Relaxed surfaces of RuWTa2 (Fm-3m)

Miller indices refer to the conventional cell with roughly a = 6.4 Å. A slab's termination, or an adsorbate's site, needn't be the most stable one. Unless it was free, the lattice is the bulk crystal's, which may come from another functional.

A (110) slab (7 Ru, 14 Ta and 7 W atoms), relaxed in r2SCAN:
28
Lattice="4.5102 0 0 0 6.3784 0 0 0 28.4306" pbc="T T F"
Ta 2.255 1.594 7.515
W 0 3.189 7.517
Ta 2.255 4.784 7.515
Ru 0 0 7.591
W 2.255 0 9.713
Ta 0 1.601 9.692
Ru 2.255 3.189 9.708
Ta 0 4.777 9.692
Ru 0 0 11.961
Ta 2.255 1.592 11.97
W 0 3.189 11.964
Ta 2.255 4.786 11.97
W 2.255 0 14.215
Ta 0 1.596 14.215
Ru 2.255 3.189 14.215
Ta 0 4.782 14.215
Ru 0 0 16.47
Ta 2.255 1.592 16.46
W 0 3.189 16.467
Ta 2.255 4.786 16.46
W 2.255 0 18.717
Ta 0 1.601 18.738
Ru 2.255 3.189 18.722
Ta 0 4.777 18.738
Ru 0 0 20.84
Ta 2.255 1.594 20.916
W 0 3.189 20.914
Ta 2.255 4.784 20.916

A (111) slab (4 Ru, 8 Ta and 4 W atoms), relaxed in r2SCAN with the first 6 atoms held:
16
Lattice="4.5102 0 0 -2.2551 3.906 0 0 0 28.7096" pbc="T T F"
Ta 2.255 1.302 12.053
W 0 0 12.974
Ta 0 2.604 13.895
Ru 2.255 1.302 14.815
Ta 0 0 15.736
W 0 2.604 16.656
Ru 0 0 7.75
Ta 0 2.604 8.383
W 2.255 1.302 9.255
Ta 0 0 10.209
Ru 0 2.604 11.088
Ta 2.255 1.302 17.594
Ru 0 0 18.508
Ta 0 2.604 19.472
W 2.255 1.302 20.287
Ta 0 0 21.042

A (331) slab (16 Ru, 32 Ta and 16 W atoms), relaxed in r2SCAN:
64
Lattice="4.5102 0 0 0 19.6596 0 0 0 26.6064" pbc="T T F"
Ru 0 19.482 7.692
Ta 2.255 18.069 7.943
Ta 0 8.169 8.018
W 2.255 6.705 8.277
W 0 16.523 8.293
Ta 0 5.136 8.614
Ta 2.255 15 8.623
Ru 2.255 3.626 9.038
Ru 0 13.446 9.077
Ta 0 2.054 9.242
Ta 2.255 11.938 9.311
W 2.255 0.527 9.625
W 0 10.344 9.645
Ta 2.255 8.841 9.962
Ta 0 18.616 10.025
Ru 0 7.243 10.365
Ru 2.255 17.074 10.392
Ta 2.255 5.715 10.726
Ta 0 15.516 10.757
W 0 4.147 11.1
W 2.255 13.974 11.133
Ta 2.255 2.586 11.435
Ta 0 12.408 11.473
Ru 0 1.056 11.794
Ru 2.255 10.897 11.823
Ta 0 9.331 12.186
Ta 2.255 19.161 12.203
W 2.255 7.777 12.562
W 0 17.594 12.6
Ta 0 6.211 12.943
Ta 2.255 16.042 12.975
Ru 2.255 4.661 13.295
Ru 0 14.481 13.311
Ta 0 3.101 13.631
Ta 2.255 12.932 13.664
W 2.255 1.548 14.006
W 0 11.365 14.044
Ta 2.255 9.811 14.42
Ta 0 19.64 14.404
Ru 0 8.245 14.784
Ru 2.255 18.086 14.812
Ta 2.255 6.734 15.134
Ta 0 16.556 15.171
W 0 5.168 15.474
W 2.255 14.996 15.506
Ta 2.255 3.627 15.85
Ta 0 13.427 15.881
Ru 0 2.068 16.214
Ru 2.255 11.899 16.241
Ta 2.255 0.526 16.581
Ta 0 10.301 16.645
W 2.255 8.798 16.962
W 0 18.615 16.981
Ta 0 7.204 17.295
Ta 2.255 17.088 17.365
Ru 2.255 5.697 17.529
Ru 0 15.516 17.569
Ta 0 4.142 17.983
Ta 2.255 14.006 17.993
W 2.255 2.619 18.314
W 0 12.437 18.329
Ta 2.255 10.974 18.589
Ta 0 1.074 18.664
Ru 2.255 19.32 18.915

A (211) slab (8 Ru, 16 Ta and 8 W atoms), relaxed in r2SCAN:
32
Lattice="4.5102 0 0 0 11.0477 0 0 0 24.0139" pbc="T T F"
Ta 2.255 0.947 7.64
Ta 2.255 6.568 7.612
W 2.255 9.259 7.57
Ru 2.255 3.658 7.704
Ta 0 2.774 8.691
W 0 5.583 8.739
Ta 0 8.331 8.73
Ru 0 0.076 8.756
Ta 2.255 4.601 10.039
Ta 2.255 10.07 10.045
W 2.255 1.805 10.072
Ru 2.255 7.337 10.055
Ta 0 0.9 11.335
Ru 0 3.665 11.295
Ta 0 6.445 11.32
W 0 9.195 11.354
Ru 2.255 0.017 12.718
Ta 2.255 2.782 12.679
W 2.255 5.535 12.66
Ta 2.255 8.286 12.694
W 0 1.878 13.941
Ta 0 4.661 13.969
Ru 0 7.393 13.959
Ta 0 10.129 13.975
Ta 2.255 0.909 15.323
Ru 2.255 3.607 15.258
Ta 2.255 6.399 15.284
W 2.255 9.148 15.275
Ru 0 0.025 16.31
Ta 0 2.735 16.374
W 0 5.471 16.443
Ta 0 8.163 16.402
